Relaxed crystal structures

Li4FeCr3O8 (C2/m), relaxed in r2SCAN+U:
{"group": "C2/m", "cell": {"a": 10.182, "b": 5.815, "c": 5.057, "beta": 109.38}, "sites": [["Li", "4e", 0.25, 0.25, 0], ["Li", "4i", 0.2506, 0, 0.5036], ["Fe", "2a", 0, 0, 0], ["Cr", "2b", 0, 0.5, 0], ["Cr", "4h", 0, 0.2508, 0.5], ["O", "4i", 0.1144, 0, 0.7391], ["O", "4i", 0.387, 0, 0.2562], ["O", "8j", 0.114, 0.2536, 0.2455]]}

Cu4FeCr3O8 (R-3m), relaxed in r2SCAN+U:
{"group": "R-3m", "cell": {"a": 6.004, "c": 17.037}, "sites": [["Cu", "3a", 0, 0, 0], ["Cu", "9e", 0.5, 0, 0], ["Fe", "3b", 0, 0, 0.5], ["Cr", "9d", 0.5, 0, 0.5], ["O", "6c", 0, 0, 0.1079], ["O", "18h", 0.5021, 0.4979, 0.1075]]}

Li4FeCr3O8 (P-4m2), relaxed in r2SCAN+U:
{"group": "P-4m2", "cell": {"a": 4.006, "c": 8.6}, "sites": [["Fe", "1a", 0, 0, 0], ["Cr", "1c", 0.5, 0.5, 0.5], ["Cr", "2g", 0, 0.5, 0.2526], ["Li", "1d", 0, 0, 0.5], ["Li", "1b", 0.5, 0.5, 0], ["Li", "2g", 0, 0.5, 0.7433], ["O", "2e", 0, 0, 0.2371], ["O", "2f", 0.5, 0.5, 0.2685], ["O", "2g", 0, 0.5, 0.0215], ["O", "2g", 0, 0.5, 0.4844]]}

Li4FeCr3O8 (P-4m2), relaxed in PBE+U:
{"group": "P-4m2", "cell": {"a": 4.043, "c": 8.771}, "sites": [["Fe", "1a", 0, 0, 0], ["Cr", "1c", 0.5, 0.5, 0.5], ["Cr", "2g", 0, 0.5, 0.2529], ["Li", "1d", 0, 0, 0.5], ["Li", "1b", 0.5, 0.5, 0], ["Li", "2g", 0, 0.5, 0.7424], ["O", "2e", 0, 0, 0.2353], ["O", "2f", 0.5, 0.5, 0.2709], ["O", "2g", 0, 0.5, 0.0242], ["O", "2g", 0, 0.5, 0.4825]]}

Cs4FeCr3O8 (P-4), relaxed in r2SCAN+U:
{"group": "P-4", "cell": {"a": 5.995, "c": 8.253}, "sites": [["Fe", "1a", 0, 0, 0], ["Cr", "1d", 0.5, 0.5, 0.5], ["Cr", "2g", 0, 0.5, 0.2451], ["Cs", "1b", 0, 0, 0.5], ["Cs", "1c", 0.5, 0.5, 0], ["Cs", "2g", 0, 0.5, 0.7535], ["O", "4h", 0.0804, 0.2512, 0.1262], ["O", "4h", 0.5639, 0.7454, 0.6303]]}

Sr5FeCr2O8 (Pmmm), relaxed in r2SCAN+U:
{"group": "Pmmm", "cell": {"a": 3.491, "b": 3.955, "c": 16.93}, "sites": [["Fe", "1a", 0, 0, 0], ["Cr", "2t", 0.5, 0.5, 0.3813], ["Sr", "2t", 0.5, 0.5, 0.1145], ["Sr", "2q", 0, 0, 0.2678], ["Sr", "1c", 0, 0, 0.5], ["O", "1e", 0, 0.5, 0], ["O", "2q", 0, 0, 0.1198], ["O", "2t", 0.5, 0.5, 0.2625], ["O", "2s", 0.5, 0, 0.3816], ["O", "1h", 0.5, 0.5, 0.5]]}

Ba5FeCr2O8 (Pmmm), relaxed in r2SCAN+U:
{"group": "Pmmm", "cell": {"a": 3.803, "b": 4.081, "c": 17.518}, "sites": [["Fe", "1a", 0, 0, 0], ["Cr", "2t", 0.5, 0.5, 0.384], ["Ba", "2t", 0.5, 0.5, 0.1133], ["Ba", "2q", 0, 0, 0.2705], ["Ba", "1c", 0, 0, 0.5], ["O", "1e", 0, 0.5, 0], ["O", "2q", 0, 0, 0.1145], ["O", "2t", 0.5, 0.5, 0.2695], ["O", "2s", 0.5, 0, 0.3829], ["O", "1h", 0.5, 0.5, 0.5]]}

Ca5FeCr2O8 (Pmmm), relaxed in r2SCAN+U:
{"group": "Pmmm", "cell": {"a": 3.233, "b": 3.851, "c": 16.313}, "sites": [["Fe", "1a", 0, 0, 0], ["Cr", "2t", 0.5, 0.5, 0.3785], ["Ca", "2t", 0.5, 0.5, 0.1162], ["Ca", "2q", 0, 0, 0.2645], ["Ca", "1c", 0, 0, 0.5], ["O", "1e", 0, 0.5, 0], ["O", "2q", 0, 0, 0.1239], ["O", "2t", 0.5, 0.5, 0.2566], ["O", "2s", 0.5, 0, 0.3796], ["O", "1h", 0.5, 0.5, 0.5]]}
